Relaxed point defects in Mg2TeSe (R3m)

Each is one defect in a periodic cell, named by the atoms that it adds and removes. Nearby atoms may have rearranged, and its site needn't be the most stable one. Unless it was free, the lattice is the bulk crystal's, which may come from another functional.

Si in place of one Se atom (Mg24Se11SiTe12, charge +1, atomic moments summing to 0.4 μB), relaxed in r2SCAN+rVV10:
48
Lattice="-8.7358 2.5218 -7.1566 -2.1839 -8.8263 -7.1566 -10.9197 1.2609 7.1566" pbc="T T T"
Mg -10.945 -3.893 -11.237
Te -10.872 -3.752 -8.387
Te -4.613 -7.329 -8.34
Te -15.297 -3.774 -8.224
Te -6.705 -3.49 -8.226
Mg -13.062 -4.983 -7.23
Mg -8.733 -5.002 -7.181
Mg -4.571 -4.839 -7.173
Mg -17.479 -5.016 -7.126
Mg -15.191 -1.281 -7.107
Te -8.79 0.647 -7.131
Mg -10.857 -1.334 -6.985
Mg -6.566 -1.082 -6.918
Si -8.689 2.076 -4.877
Se -13.125 -5.102 -4.656
Se -17.548 -5.058 -4.576
Se -8.712 -5.119 -4.624
Se -4.407 -5.134 -4.634
Se -19.658 -1.281 -4.624
Se -10.942 -1.549 -4.454
Se -15.277 -1.325 -4.543
Se -13.054 2.397 -4.526
Se -6.447 -1.46 -4.417
Mg -15.322 -6.291 -3.936
Mg -10.927 -6.292 -3.93
Mg -6.562 -6.409 -3.844
Mg -13.17 -2.661 -3.758
Mg -8.677 -2.665 -3.752
Mg -4.28 -2.689 -3.76
Mg -17.477 -2.539 -3.836
Mg -10.987 0.945 -3.757
Mg -15.266 1.181 -3.811
Mg -6.461 1.021 -3.701
Te -10.806 -6.194 -1.176
Te -13.126 -2.551 -0.976
Te -4.227 -2.573 -0.994
Te -8.612 -2.471 -0.992
Te -15.337 1.291 -1.029
Te -10.918 1.255 -1.005
Te -6.504 1.264 -0.959
Mg -13.193 -6.633 -0.039
Mg -10.815 -3.718 -0.044
Mg -13.152 0.012 0.012
Mg -4.322 -0.058 0.075
Mg -8.704 0.041 0.051
Se -13.11 -0.026 2.606
Se -8.716 -0.032 2.633
Mg -10.915 -1.271 2.899

Si in place of one Se atom (Mg24Se11SiTe12, charge +3, atomic moments summing to 0.4 μB), relaxed in r2SCAN+rVV10:
48
Lattice="-8.7358 2.5218 -7.1566 -2.1839 -8.8263 -7.1566 -10.9197 1.2609 7.1566" pbc="T T T"
Mg -11.016 -3.395 -11.084
Te -10.941 -3.894 -8.385
Te -8.717 -0.242 -8.285
Te -15.284 -3.784 -8.16
Te -6.579 -3.728 -8.249
Te -4.357 -7.415 -8.09
Mg -13.085 -5.039 -7.163
Mg -10.958 -1.402 -7.227
Mg -17.463 -5.03 -7.104
Mg -8.738 -4.949 -7.131
Mg -15.287 -1.254 -7.136
Si -3.652 -7.926 -5.536
Se -10.956 -1.446 -4.664
Se -12.352 2.868 -4.671
Se -12.993 -5.075 -4.597
Se -8.732 -5.041 -4.58
Se -4.455 -4.737 -4.579
Se -15.314 -1.352 -4.578
Se -19.636 -1.252 -4.624
Se -6.607 -1.225 -4.564
Se -17.344 -5.077 -4.525
Mg -15.119 -6.287 -3.969
Mg -10.849 -6.315 -3.782
Mg -17.509 -2.569 -3.848
Mg -13.139 -2.616 -3.837
Mg -8.751 -2.559 -3.816
Mg -4.404 -2.339 -3.753
Mg -6.515 -6.019 -3.723
Mg -11.282 0.781 -3.589
Mg -15.938 0.871 -3.568
Mg -6.007 0.982 -3.541
Te -8.73 -2.575 -1.072
Te -13.061 -2.493 -1.08
Te -10.934 -6.341 -0.992
Te -4.351 -2.49 -0.991
Te -10.854 1.234 -0.99
Te -15.176 1.286 -1.018
Te -6.574 1.3 -0.926
Mg -10.924 -3.789 -0.008
Mg -15.294 -3.508 0.04
Mg -8.717 -0.112 0.043
Mg -17.364 0.024 0.047
Mg -4.39 0.003 0.017
Mg -13.033 -0.027 0.074
Se -8.812 0.006 2.595
Se -13.118 0.051 2.635
Mg -10.98 -1.268 3.263
Mg -10.886 1.01 6.799

Si in place of one Se atom (Mg48Se23SiTe24, charge -2), relaxed in r2SCAN+rVV10:
96
Lattice="4.3679 -12.609 -7.1566 8.7358 -10.0872 7.1566 -10.9197 -11.3481 0" pbc="T T T"
Mg 4.371 -12.606 -7.01
Se -2.105 -23.97 -4.583
Se -0.006 -20.202 -4.585
Se -4.329 -20.112 -4.581
Se 2.146 -16.455 -4.563
Se -2.179 -16.37 -4.574
Se 6.593 -16.445 -4.563
Se -0.071 -12.606 -4.557
Se 2.163 -8.767 -4.556
Si 4.369 -12.615 -4.539
Mg -4.457 -25.165 -3.903
Mg 0.033 -25.208 -3.854
Mg -6.541 -21.547 -3.911
Mg -2.214 -21.465 -3.87
Mg 2.196 -21.426 -3.852
Mg -4.357 -17.64 -3.851
Mg 2.275 -13.819 -3.895
Mg -0.007 -17.679 -3.849
Mg 4.375 -17.614 -3.848
Mg -2.208 -13.85 -3.833
Mg 0.039 -10.097 -3.841
Te 0.028 -25.235 -1.062
Te 4.388 -25.221 -1.05
Te -2.19 -21.442 -1.076
Te 2.199 -21.433 -1.065
Te 10.937 -21.446 -1.132
Te -0.011 -17.654 -1.055
Te -4.377 -17.627 -1.058
Te 4.394 -17.64 -1.052
Te -6.568 -13.856 -1.052
Te -4.374 -10.091 -1.053
Te 2.193 -29.02 -1.039
Te 6.578 -21.446 -1.04
Te 8.781 -17.677 -1.035
Te -2.195 -13.869 -1.036
Te 2.148 -13.892 -1.012
Te 6.615 -13.904 -1.033
Te 0.017 -10.079 -1.044
Te 4.37 -10.021 -1.04
Te -2.178 -6.284 -1.043
Te 2.185 -6.257 -1.039
Mg 4.371 -30.319 0.025
Mg 2.202 -26.496 0.016
Mg 6.581 -26.48 0.018
Mg -0.003 -22.701 -0.026
Mg 4.384 -22.693 0.012
Mg -2.203 -18.922 -0.015
Mg 2.201 -18.893 -0.021
Mg 6.572 -18.911 0.015
Mg 8.761 -15.156 0.033
Mg -4.391 -15.114 0.026
Mg -0.007 -15.133 0.048
Mg 4.385 -15.089 -0.004
Mg 2.229 -11.355 -0.004
Mg 6.517 -11.368 -0.031
Mg -6.604 -11.325 0.024
Mg -2.172 -11.334 0.004
Mg -4.359 -7.561 0.005
Mg 0.014 -7.552 0.011
Mg 4.354 -7.539 0.033
Mg -2.135 -3.738 0.045
Mg 2.137 -3.724 0.047
Mg 8.803 -22.681 0.05
Mg 10.95 -18.985 0.054
Se -0.004 -22.689 2.533
Se -2.187 -18.913 2.544
Se 2.211 -18.895 2.54
Se 6.551 -11.349 2.543
Se 2.186 -26.462 2.581
Se 4.334 -22.685 2.578
Se 6.562 -18.912 2.585
Se -4.354 -15.134 2.591
Se -0.009 -15.144 2.617
Se 4.383 -15.127 2.585
Se 8.746 -15.139 2.588
Se -2.138 -11.343 2.574
Se 2.203 -11.341 2.586
Se 0.01 -7.559 2.583
Se 4.364 -7.555 2.587
Mg -0.004 -27.734 3.332
Mg -2.193 -23.963 3.282
Mg 2.156 -23.946 3.324
Mg -4.38 -20.181 3.284
Mg 0.016 -20.161 3.271
Mg 4.378 -20.161 3.321
Mg -6.549 -16.399 3.337
Mg -2.19 -16.411 3.339
Mg 2.202 -16.383 3.318
Mg 6.566 -16.388 3.329
Mg 0.033 -12.61 3.316
Mg 4.389 -12.603 3.33
Mg 2.195 -8.819 3.328
Te -0.009 -20.179 6.011
Te 8.735 -12.59 6.024
Te 2.182 -16.394 6.102
Te 4.388 -12.599 6.114

Si in place of one Se atom (Mg48Se23SiTe24, charge -1, atomic moments summing to 0.4 μB), relaxed in r2SCAN+rVV10:
96
Lattice="4.3679 -12.609 -7.1566 8.7358 -10.0872 7.1566 -10.9197 -11.3481 0" pbc="T T T"
Mg -6.446 -23.897 -7.019
Se -2.107 -23.969 -4.582
Se -0.012 -20.202 -4.583
Se -4.336 -20.107 -4.578
Se 2.128 -16.463 -4.568
Se 6.593 -16.48 -4.584
Se -2.192 -16.372 -4.574
Se -0.089 -12.607 -4.569
Si 4.316 -12.635 -4.428
Mg -4.383 -25.24 -3.989
Mg -6.58 -21.435 -3.983
Mg -2.209 -21.456 -3.851
Mg 4.36 -17.636 -3.851
Mg 2.149 -13.887 -3.858
Mg 0.011 -10.09 -3.85
Mg 0.04 -25.217 -3.834
Mg 2.188 -21.432 -3.843
Mg -0.032 -17.687 -3.836
Mg -4.369 -17.624 -3.829
Mg -2.229 -13.855 -3.831
Te 4.376 -25.212 -1.055
Te -2.191 -21.438 -1.059
Te 2.182 -21.431 -1.057
Te 6.566 -21.433 -1.059
Te 4.369 -17.645 -1.06
Te 8.746 -17.647 -1.052
Te 6.567 -13.874 -1.118
Te -4.343 -10.078 -1.063
Te 0.015 -10.081 -1.06
Te 4.372 -10.07 -1.113
Te -2.176 -6.285 -1.057
Te 2.189 -6.294 -1.052
Te 2.193 -29.004 -1.033
Te 0.008 -25.219 -1.046
Te 10.97 -21.455 -1.022
Te -0.022 -17.66 -1.045
Te -4.377 -17.642 -1.04
Te -6.563 -13.858 -1.046
Te -2.202 -13.87 -1.04
Te 2.14 -13.893 -1.022
Te 0 -2.467 -1.025
Mg 4.396 -30.244 0.028
Mg 2.191 -26.476 0.021
Mg 6.567 -26.463 0.016
Mg -0.009 -22.692 0.009
Mg 4.374 -22.686 0.006
Mg 8.757 -22.687 0.036
Mg -2.203 -18.924 0.02
Mg 2.184 -18.899 -0.003
Mg 6.554 -18.904 0.003
Mg 10.916 -18.923 0.027
Mg -4.385 -15.124 0.032
Mg -0.021 -15.139 0.041
Mg 4.379 -15.099 -0.024
Mg 8.717 -15.114 0.012
Mg 2.217 -11.351 -0.022
Mg 6.524 -11.363 -0.025
Mg -6.529 -11.332 0.025
Mg -2.162 -11.342 0.009
Mg -4.356 -7.556 0.01
Mg 0.005 -7.561 0.006
Mg 4.364 -7.588 0.014
Mg -2.172 -3.762 0.037
Mg 2.165 -3.776 0.026
Se 2.179 -26.452 2.587
Se -0.015 -22.68 2.576
Se 4.33 -22.679 2.573
Se -2.187 -18.917 2.587
Se 2.193 -18.898 2.563
Se 6.552 -18.902 2.57
Se 10.866 -18.826 2.574
Se -4.352 -15.137 2.596
Se -0.004 -15.138 2.606
Se 4.379 -15.121 2.558
Se 8.718 -15.09 2.583
Se -2.147 -11.346 2.577
Se 2.2 -11.343 2.561
Se 6.548 -11.346 2.557
Se 0.002 -7.567 2.575
Se 4.387 -7.593 2.584
Mg -0.024 -27.697 3.32
Mg -2.201 -23.932 3.349
Mg 2.158 -23.937 3.329
Mg 0.01 -20.158 3.31
Mg 4.373 -20.158 3.312
Mg -6.531 -16.426 3.322
Mg -2.18 -16.402 3.342
Mg 2.201 -16.378 3.307
Mg 6.554 -16.381 3.314
Mg 0.03 -12.608 3.312
Mg 4.376 -12.604 3.314
Mg 2.189 -8.826 3.312
Mg -4.361 -20.193 3.351
Te 0.051 -20.14 6.077
Te 2.205 -16.371 6.091
Te 4.379 -12.596 6.098

Ag in place of one Mg atom (AgMg23Se12Te12, charge -1), relaxed in r2SCAN+rVV10:
48
Lattice="-8.7358 2.5218 -7.1566 -2.1839 -8.8263 -7.1566 -10.9197 1.2609 7.1566" pbc="T T T"
Se -10.934 -6.315 -11.725
Mg -10.917 -3.794 -10.991
Te -4.368 -7.575 -8.201
Te -15.281 -3.791 -8.225
Te -10.92 -3.791 -8.21
Te -6.545 -3.778 -8.228
Te -8.748 0 -8.203
Mg -4.363 -5.043 -7.152
Mg -15.307 -1.273 -7.151
Mg -21.8 -5.025 -7.142
Mg -17.49 -5.02 -7.14
Mg -13.109 -5.043 -7.109
Mg -8.726 -5.039 -7.118
Mg -10.925 -1.269 -7.139
Se -17.483 -5.048 -4.565
Se -13.185 -5.002 -4.589
Se -8.658 -5 -4.602
Se -4.349 -5.041 -4.583
Se -19.664 -1.279 -4.57
Se -15.287 -1.265 -4.584
Se -10.923 -1.264 -4.576
Se -6.541 -1.246 -4.583
Se -13.106 2.52 -4.574
Ag -10.932 -6.329 -3.889
Mg -6.564 -6.282 -3.854
Mg -17.466 -2.523 -3.851
Mg -8.723 -2.544 -3.856
Mg -15.276 -6.29 -3.842
Mg -13.113 -2.548 -3.844
Mg -4.365 -2.52 -3.841
Mg -15.308 1.257 -3.843
Mg -10.933 1.251 -3.834
Mg -6.556 1.268 -3.833
Te -10.913 -6.309 -1.055
Te -8.743 -2.521 -1.073
Te -4.378 -2.524 -1.052
Te -10.913 1.262 -1.052
Te -6.561 1.264 -1.052
Te -13.093 -2.518 -1.046
Te -15.276 1.264 -1.045
Mg -10.91 -3.822 0.012
Mg -17.468 0.006 0.005
Mg -13.095 0.002 0.024
Mg -8.736 -0.016 0.044
Mg -4.376 0.004 0.019
Se -8.737 -0.109 2.564
Se -13.103 -0.004 2.591
Mg -10.899 -1.273 3.313

Ag in place of one Mg atom (AgMg23Se12Te12, charge +1), relaxed in r2SCAN+rVV10:
48
Lattice="-8.7358 2.5218 -7.1566 -2.1839 -8.8263 -7.1566 -10.9197 1.2609 7.1566" pbc="T T T"
Se -10.942 -6.318 -11.634
Mg -10.96 -3.804 -10.983
Te -4.278 -7.426 -8.232
Te -15.423 -3.78 -8.218
Te -6.614 -3.811 -8.229
Te -10.941 -3.681 -8.196
Te -8.575 0.009 -8.226
Mg -8.813 -5.085 -7.17
Mg -13.163 -4.992 -7.183
Mg -17.58 -5.131 -7.111
Mg -4.42 -4.944 -7.08
Mg -15.287 -1.259 -7.13
Mg -6.494 -1.349 -7.075
Mg -10.867 -1.167 -7.076
Ag -8.797 2.489 -7.1
Se -17.514 -5.056 -4.569
Se -8.786 -5.071 -4.602
Se -13.135 -5.014 -4.624
Se -19.689 -1.292 -4.569
Se -15.295 -1.265 -4.579
Se -4.405 -5.036 -4.535
Se -6.564 -1.296 -4.531
Se -10.912 -1.245 -4.537
Se -13.086 2.521 -4.537
Mg -10.983 -6.341 -3.999
Mg -15.294 -6.287 -3.889
Mg -6.596 -6.304 -3.853
Mg -8.757 -2.559 -3.852
Mg -17.48 -2.527 -3.859
Mg -13.106 -2.509 -3.856
Mg -15.277 1.252 -3.855
Mg -4.364 -2.52 -3.815
Mg -6.59 1.238 -3.824
Mg -10.915 1.264 -3.771
Te -11.057 -6.386 -1.156
Te -8.802 -2.638 -1.062
Te -13.14 -2.499 -1.063
Te -15.286 1.215 -1.061
Te -4.332 -2.498 -1.031
Te -6.474 1.194 -1.037
Te -10.887 1.277 -1.002
Mg -11.049 -3.835 0.046
Mg -8.718 -0.075 -0.024
Mg -13.077 0.015 0.045
Mg -4.258 0.004 0.08
Se -8.726 -0.043 2.535
Se -13.103 0 2.608
Mg -10.908 -1.276 3.27

Ag in place of one Mg atom (AgMg23Se12Te12, atomic moments summing to 0.6 μB), relaxed in r2SCAN+rVV10:
48
Lattice="-8.7358 2.5218 -7.1566 -2.1839 -8.8263 -7.1566 -10.9197 1.2609 7.1566" pbc="T T T"
Se -10.915 -6.301 -11.603
Mg -10.937 -3.794 -10.982
Te -4.308 -7.487 -8.24
Te -15.36 -3.777 -8.223
Te -6.584 -3.797 -8.226
Te -10.932 -3.709 -8.193
Te -8.637 0.019 -8.239
Mg -8.777 -5.064 -7.17
Mg -13.129 -5.007 -7.172
Mg -17.528 -5.096 -7.136
Mg -4.393 -5.006 -7.128
Mg -15.273 -1.253 -7.145
Mg -6.529 -1.296 -7.127
Mg -10.858 -1.18 -7.123
Ag -8.769 2.509 -7.067
Se -17.492 -5.05 -4.583
Se -8.756 -5.054 -4.599
Se -13.118 -5.024 -4.61
Se -4.382 -5.035 -4.565
Se -19.671 -1.278 -4.582
Se -15.289 -1.263 -4.584
Se -6.553 -1.277 -4.564
Se -10.91 -1.243 -4.563
Se -13.085 2.523 -4.564
Mg -15.29 -6.293 -3.858
Mg -10.949 -6.322 -3.931
Mg -6.566 -6.302 -3.856
Mg -17.476 -2.526 -3.852
Mg -13.097 -2.512 -3.853
Mg -8.741 -2.534 -3.853
Mg -15.275 1.26 -3.854
Mg -4.364 -2.519 -3.831
Mg -10.897 1.275 -3.807
Mg -6.57 1.253 -3.828
Te -10.977 -6.346 -1.125
Te -8.77 -2.592 -1.063
Te -13.125 -2.502 -1.066
Te -15.273 1.229 -1.066
Te -4.342 -2.5 -1.046
Te -6.504 1.22 -1.04
Te -10.898 1.274 -1.025
Mg -10.995 -3.818 0.022
Mg -13.08 0.009 0.029
Mg -8.719 -0.043 -0.016
Mg -4.275 0.023 0.033
Se -8.725 -0.024 2.546
Se -13.101 0.001 2.589
Mg -10.91 -1.271 3.298

P in place of one Se atom (Mg24PSe11Te12, charge +1), relaxed in r2SCAN+rVV10:
48
Lattice="-8.7358 2.5218 -7.1566 -2.1839 -8.8263 -7.1566 -10.9197 1.2609 7.1566" pbc="T T T"
P -10.342 -5.972 -12.12
Mg -10.773 -3.687 -11.067
Te -10.992 -3.903 -8.278
Te -4.519 -7.519 -8.238
Te -15.454 -3.777 -8.243
Te -6.518 -3.766 -8.189
Te -8.773 -0.146 -8.236
Mg -13.243 -5.031 -7.221
Mg -8.718 -5.036 -7.232
Mg -10.976 -1.398 -7.229
Mg -4.354 -5.032 -7.1
Mg -15.289 -1.264 -7.144
Mg -6.539 -1.257 -7.102
Mg -17.492 -5.1 -6.976
Mg -9.372 2.159 -7.034
Se -13.059 -5.038 -4.628
Se -8.67 -5.008 -4.639
Se -4.308 -5.018 -4.552
Se -10.889 -1.299 -4.649
Se -15.213 -1.22 -4.584
Se -6.5 -1.224 -4.554
Se -13.119 2.565 -4.648
Se -17.261 -5.003 -4.466
Se -19.514 -1.1 -4.464
Mg -10.852 -6.268 -4.396
Mg -6.485 -6.274 -3.861
Mg -8.675 -2.482 -3.862
Mg -6.395 1.338 -3.913
Mg -15.183 -6.349 -3.827
Mg -17.381 -2.471 -3.806
Mg -13.071 -2.524 -3.844
Mg -4.337 -2.504 -3.842
Mg -11.187 1.105 -3.825
Mg -15.272 1.287 -3.844
Te -8.811 -2.67 -1.087
Te -13.086 -2.565 -1.067
Te -4.38 -2.527 -1.059
Te -10.941 1.249 -1.111
Te -15.319 1.293 -1.067
Te -6.694 1.256 -1.125
Mg -8.796 -0.128 -0.064
Mg -4.517 0.02 -0.072
Te -11.317 -6.536 -0.023
Mg -13.139 -0.02 -0.041
Mg -10.976 -3.775 0.182
Se -13.08 0.013 2.529
Se -8.707 0.033 2.529
Mg -10.906 -1.149 3.33

P in place of one Se atom (Mg24PSe11Te12, atomic moments summing to 0.5 μB), loosely relaxed in r2SCAN+rVV10:
48
Lattice="-8.7358 2.5218 -7.1566 -2.1839 -8.8263 -7.1566 -10.9197 1.2609 7.1566" pbc="T T T"
P -10.923 -6.308 -11.637
Mg -10.925 -3.813 -11.08
Te -10.931 -3.806 -8.264
Te -4.364 -7.564 -8.184
Te -15.291 -3.78 -8.228
Te -6.574 -3.795 -8.227
Te -8.736 0.004 -8.187
Mg -13.108 -5.059 -7.173
Mg -8.759 -5.057 -7.155
Mg -10.928 -1.292 -7.17
Mg -17.454 -5.051 -7.138
Mg -4.381 -5.024 -7.144
Mg -6.545 -1.281 -7.147
Mg -8.755 2.511 -7.078
Se -17.447 -5.052 -4.577
Se -13.103 -5.058 -4.596
Se -8.758 -5.058 -4.583
Se -4.386 -5.031 -4.588
Se -15.296 -1.267 -4.591
Se -10.937 -1.296 -4.609
Se -6.551 -1.284 -4.59
Se -19.649 -1.237 -4.578
Se -13.142 2.524 -4.608
Mg -10.912 1.264 -3.963
Mg -6.559 -6.309 -3.856
Mg -17.48 -2.528 -3.855
Mg -13.115 -2.533 -3.855
Mg -8.743 -2.527 -3.858
Mg -4.367 -2.521 -3.852
Mg -15.303 1.255 -3.855
Mg -6.58 1.269 -3.923
Mg -15.278 -6.315 -3.839
Mg -10.933 -6.314 -3.823
Te -13.107 -2.527 -1.066
Te -8.734 -2.526 -1.073
Te -4.364 -2.518 -1.066
Te -15.296 1.26 -1.067
Te -10.916 1.262 -1.133
Te -6.58 1.264 -1.108
Te -10.936 -6.315 -1.003
Mg -10.915 -3.765 0.018
Mg -6.548 -3.781 0.001
Mg -13.097 0.004 -0.022
Mg -8.752 0.002 -0.016
Mg -4.399 0.01 -0.013
Se -13.098 0.004 2.552
Se -8.748 0.006 2.56
Mg -10.924 -1.249 3.316

P in place of one Se atom (Mg48PSe23Te24, charge -1), relaxed in r2SCAN+rVV10:
96
Lattice="4.3679 -12.609 -7.1566 8.7358 -10.0872 7.1566 -10.9197 -11.3481 0" pbc="T T T"
Mg 4.368 -12.609 -7.007
Se -2.179 -23.962 -4.575
Se -4.369 -20.167 -4.575
Se -0.003 -20.176 -4.578
Se -2.184 -16.388 -4.578
Se 2.178 -16.391 -4.569
Se 6.559 -16.387 -4.566
Se -0.004 -12.61 -4.567
P 4.367 -12.608 -4.573
Se 2.189 -8.818 -4.566
Mg -4.497 -25.14 -3.886
Mg -6.55 -21.583 -3.889
Mg -2.201 -21.445 -3.854
Mg 2.312 -13.794 -3.884
Mg -0.01 -25.209 -3.847
Mg 2.186 -21.428 -3.844
Mg -4.367 -17.665 -3.846
Mg 0.011 -17.646 -3.847
Mg 4.37 -17.627 -3.845
Mg -2.172 -13.861 -3.841
Mg 0.021 -10.094 -3.843
Te 0.006 -25.227 -1.058
Te 4.373 -25.219 -1.055
Te -2.19 -21.44 -1.061
Te 2.189 -21.435 -1.057
Te 10.941 -21.45 -1.076
Te -0.003 -17.653 -1.057
Te -4.373 -17.645 -1.057
Te 4.378 -17.644 -1.052
Te -6.562 -13.864 -1.051
Te -2.191 -13.866 -1.052
Te 2.169 -13.877 -1.053
Te 6.573 -13.879 -1.058
Te 0.008 -10.081 -1.051
Te 4.365 -10.063 -1.061
Te 2.189 -29.013 -1.047
Te 6.566 -21.437 -1.05
Te 8.753 -17.663 -1.046
Te -4.376 -10.087 -1.05
Te -2.185 -6.293 -1.048
Te 2.182 -6.281 -1.047
Mg 4.37 -30.293 0.023
Mg 2.188 -26.488 0.013
Mg 6.563 -26.478 0.013
Mg -0.004 -22.699 -0.001
Mg 4.377 -22.694 0.012
Mg 8.767 -22.685 0.031
Mg -2.19 -18.917 0.002
Mg 2.191 -18.905 0.003
Mg 6.558 -18.91 0.015
Mg 10.929 -18.948 0.033
Mg -4.379 -15.124 0.015
Mg 0 -15.127 0.016
Mg 4.371 -15.105 0.002
Mg 8.735 -15.137 0.017
Mg 2.204 -11.355 0.002
Mg 6.53 -11.357 -0.005
Mg -6.58 -11.335 0.023
Mg -2.18 -11.34 0.008
Mg -4.367 -7.561 0.013
Mg 0.003 -7.558 0.013
Mg 4.359 -7.561 0.016
Mg -2.16 -3.762 0.029
Mg 2.157 -3.756 0.033
Se 2.185 -26.476 2.579
Se 0.001 -22.696 2.563
Se 4.365 -22.694 2.579
Se -2.186 -18.911 2.567
Se 2.191 -18.909 2.569
Se 6.557 -18.912 2.583
Se -4.367 -15.13 2.582
Se -0.004 -15.133 2.587
Se 4.373 -15.127 2.579
Se 8.741 -15.134 2.582
Se -2.178 -11.345 2.577
Se 2.188 -11.344 2.579
Se 6.55 -11.347 2.566
Se 0.003 -7.558 2.581
Se 4.366 -7.556 2.581
Mg 0.002 -27.752 3.322
Mg -2.188 -23.957 3.315
Mg 2.179 -23.955 3.323
Mg -4.373 -20.175 3.316
Mg 0.001 -20.172 3.312
Mg 4.373 -20.17 3.322
Mg -6.565 -16.381 3.323
Mg -2.189 -16.396 3.327
Mg 2.19 -16.388 3.318
Mg 6.557 -16.388 3.323
Mg 0.007 -12.606 3.314
Mg 4.374 -12.605 3.324
Mg 2.187 -8.82 3.32
Te -0.021 -20.187 6.077
Te 2.179 -16.394 6.102
Te 4.378 -12.603 6.107
Te 8.734 -12.584 6.081
